Relaxed surfaces of Ta5Al3C (P63/mcm)

Miller indices refer to the conventional cell with roughly a = 7.8 Å, c = 5.4 Å. A slab's termination, or an adsorbate's site, needn't be the most stable one. Unless it was free, the lattice is the bulk crystal's, which may come from another functional.

A (0001) slab (24 Al, 8 C and 40 Ta atoms), relaxed in r2SCAN:
72
Lattice="7.7624 0 0 0 13.4448 0 0 0 25.5296" pbc="T T F"
Ta 7.702 4.4 7.523
Ta 3.925 11.13 7.545
Al 2.474 4.092 8.319
C 0.4 0.032 8.402
Al 2.254 9.259 8.445
Al 6.992 6.813 8.476
Al 3.188 0.066 8.705
Al 6.033 2.707 8.736
Al 6.259 10.624 8.706
Ta 6.051 13.338 8.915
Ta 0.834 1.976 8.957
Ta 4.775 8.36 9.04
Ta 1.022 11.617 9.043
Ta 4.884 5.156 9.054
Ta 1.989 6.658 9.068
C 0.206 0.032 9.956
Ta 3.715 2.355 9.972
Ta 0.044 8.845 9.995
Ta 0.039 4.563 10.078
C 3.884 6.723 10.077
Ta 3.794 11.131 10.062
Al 4.582 0.032 11.271
Ta 6.89 1.555 11.43
Al 5.478 3.938 11.447
Al 5.51 9.481 11.442
Ta 6.858 11.9 11.401
Al 1.57 2.787 11.545
Ta 2.997 5.169 11.468
Al 0.732 6.733 11.526
Ta 5.705 6.713 11.481
Ta 3.003 8.282 11.46
Ta 1.837 13.431 11.453
Al 1.555 10.633 11.553
Ta 3.907 2.194 12.716
Ta 3.921 11.256 12.723
C 7.73 13.436 12.713
Ta 7.736 4.528 12.813
C 3.913 6.731 12.817
Ta 7.722 8.911 12.806
Ta 5.939 0.009 14.048
Al 2.311 3.935 13.985
Al 2.327 9.534 13.977
Al 3.15 13.434 14.003
Ta 0.884 1.554 14.062
Al 6.165 2.784 14.083
Ta 4.754 5.168 14.1
Ta 2.045 6.736 14.076
Ta 4.786 8.267 14.129
Al 6.134 10.686 14.088
Ta 0.878 11.886 14.07
Al 7.061 6.69 14.258
C 7.76 -0.001 15.452
Ta 3.842 2.16 15.452
Ta 0.088 9.036 15.467
Ta 3.837 11.322 15.534
Ta 0.166 4.368 15.558
C 3.675 6.69 15.574
Ta 1.892 0.065 16.461
Ta 6.76 1.566 16.476
Ta 2.859 8.55 16.487
Ta 6.868 11.808 16.489
Ta 3.047 4.747 16.572
Ta 5.592 6.829 16.615
Al 5.61 4.016 16.793
Al 0.693 6.657 16.825
Al 5.384 9.544 16.823
C 3.481 6.69 17.128
Al 1.627 10.908 17.084
Al 4.651 13.354 17.054
Al 1.407 2.63 17.211
Ta 3.941 2.322 18.006
Ta 7.719 9.037 17.984

A (0001) slab with F added as an adsorbate (24 Al, 8 C, 1 F and 40 Ta atoms), relaxed in r2SCAN with the first 39 atoms held:
73
Lattice="7.7624 0 0 0 13.4448 0 0 0 25.5296" pbc="T T F"
Ta 7.702 4.4 6.273
Ta 3.925 11.13 6.295
Al 2.474 4.092 7.069
C 0.4 0.032 7.152
Al 6.992 6.813 7.226
Al 2.254 9.259 7.195
Al 3.188 0.066 7.455
Al 6.033 2.707 7.486
Al 6.259 10.624 7.456
Ta 0.834 1.976 7.707
Ta 6.051 13.338 7.665
Ta 4.884 5.156 7.804
Ta 1.989 6.658 7.818
Ta 4.775 8.36 7.79
Ta 1.022 11.617 7.793
C 0.206 0.032 8.706
Ta 3.715 2.355 8.722
Ta 0.044 8.845 8.745
Ta 0.039 4.563 8.828
C 3.884 6.723 8.827
Ta 3.794 11.131 8.812
Al 4.582 0.032 10.021
Ta 6.89 1.555 10.18
Al 5.478 3.938 10.197
Ta 2.997 5.169 10.218
Ta 5.705 6.713 10.231
Ta 3.003 8.282 10.21
Al 5.51 9.481 10.192
Ta 6.858 11.9 10.151
Ta 1.837 13.431 10.203
Al 1.57 2.787 10.295
Al 0.732 6.733 10.276
Al 1.555 10.633 10.303
Ta 3.907 2.194 11.466
Ta 3.921 11.256 11.473
C 7.73 13.436 11.463
Ta 7.736 4.528 11.563
C 3.913 6.731 11.567
Ta 7.722 8.911 11.556
Al 6.176 2.678 12.668
Al 3.197 0.017 12.85
Ta 0.909 1.537 12.804
Ta 2.132 6.74 12.772
Ta 4.811 8.269 12.798
Al 2.294 9.49 12.765
Ta 0.895 11.9 12.834
Ta 5.95 13.408 12.781
Ta 4.769 5.122 12.868
Al 7.068 6.715 12.916
Al 6.137 10.666 12.876
Al 2.237 3.963 12.96
C 0.058 0.04 14.2
Ta 4.008 2.297 14.232
Ta 7.42 4.277 14.286
C 3.988 6.731 14.258
Ta 0.052 8.998 14.339
Ta 3.717 11.208 14.297
Al 0.72 6.441 15.147
Ta 6.76 1.611 15.234
Ta 6.926 11.9 15.177
Ta 1.947 0.093 15.285
Ta 2.894 8.303 15.256
Ta 5.804 6.793 15.387
Al 1.518 2.817 15.541
Ta 3.048 5.275 15.471
Al 5.417 9.541 15.466
Al 4.663 13.322 15.638
Al 1.585 10.759 15.978
Al 5.424 4.061 16.056
C 1.979 6.951 16.629
Ta 3.739 2.079 16.784
Ta 0.427 8.233 16.907
F 6.448 7.312 17.475

A (0001) slab (24 Al, 8 C and 40 Ta atoms), relaxed in r2SCAN with the first 39 atoms held:
72
Lattice="7.7624 0 0 0 13.4448 0 0 0 25.5296" pbc="T T F"
Ta 7.702 4.4 6.273
Ta 3.925 11.13 6.295
Al 2.474 4.092 7.069
C 0.4 0.032 7.152
Al 6.992 6.813 7.226
Al 2.254 9.259 7.195
Al 3.188 0.066 7.455
Al 6.033 2.707 7.486
Al 6.259 10.624 7.456
Ta 0.834 1.976 7.707
Ta 6.051 13.338 7.665
Ta 4.884 5.156 7.804
Ta 1.989 6.658 7.818
Ta 4.775 8.36 7.79
Ta 1.022 11.617 7.793
C 0.206 0.032 8.706
Ta 3.715 2.355 8.722
Ta 0.044 8.845 8.745
Ta 0.039 4.563 8.828
C 3.884 6.723 8.827
Ta 3.794 11.131 8.812
Al 4.582 0.032 10.021
Ta 6.89 1.555 10.18
Al 5.478 3.938 10.197
Ta 2.997 5.169 10.218
Ta 5.705 6.713 10.231
Ta 3.003 8.282 10.21
Al 5.51 9.481 10.192
Ta 6.858 11.9 10.151
Ta 1.837 13.431 10.203
Al 1.57 2.787 10.295
Al 0.732 6.733 10.276
Al 1.555 10.633 10.303
Ta 3.907 2.194 11.466
Ta 3.921 11.256 11.473
C 7.73 13.436 11.463
Ta 7.736 4.528 11.563
C 3.913 6.731 11.567
Ta 7.722 8.911 11.556
Al 6.174 2.682 12.672
Ta 0.913 1.536 12.809
Ta 2.113 6.752 12.785
Ta 4.815 8.279 12.813
Al 2.297 9.511 12.8
Al 6.159 10.678 12.821
Ta 0.899 11.91 12.835
Ta 5.95 13.411 12.777
Al 3.204 0.002 12.855
Ta 4.757 5.122 12.859
Al 7.067 6.71 12.907
Al 2.232 3.963 12.963
C 0.044 0.04 14.208
Ta 3.997 2.285 14.23
C 3.891 6.725 14.222
Ta 7.442 4.28 14.282
Ta 0.022 9.007 14.307
Ta 3.861 11.192 14.306
Ta 6.757 1.615 15.238
Al 0.613 6.466 15.25
Ta 6.91 11.872 15.177
Ta 1.948 0.1 15.275
Ta 5.701 6.764 15.271
Ta 2.868 8.314 15.278
Ta 2.983 5.304 15.511
Al 1.511 2.813 15.555
Al 5.443 9.462 15.692
Al 4.666 13.334 15.671
Al 1.629 10.799 15.818
Al 5.406 4.092 16.024
C 1.925 6.971 16.655
Ta 3.74 2.104 16.785
Ta 0.486 8.427 16.863
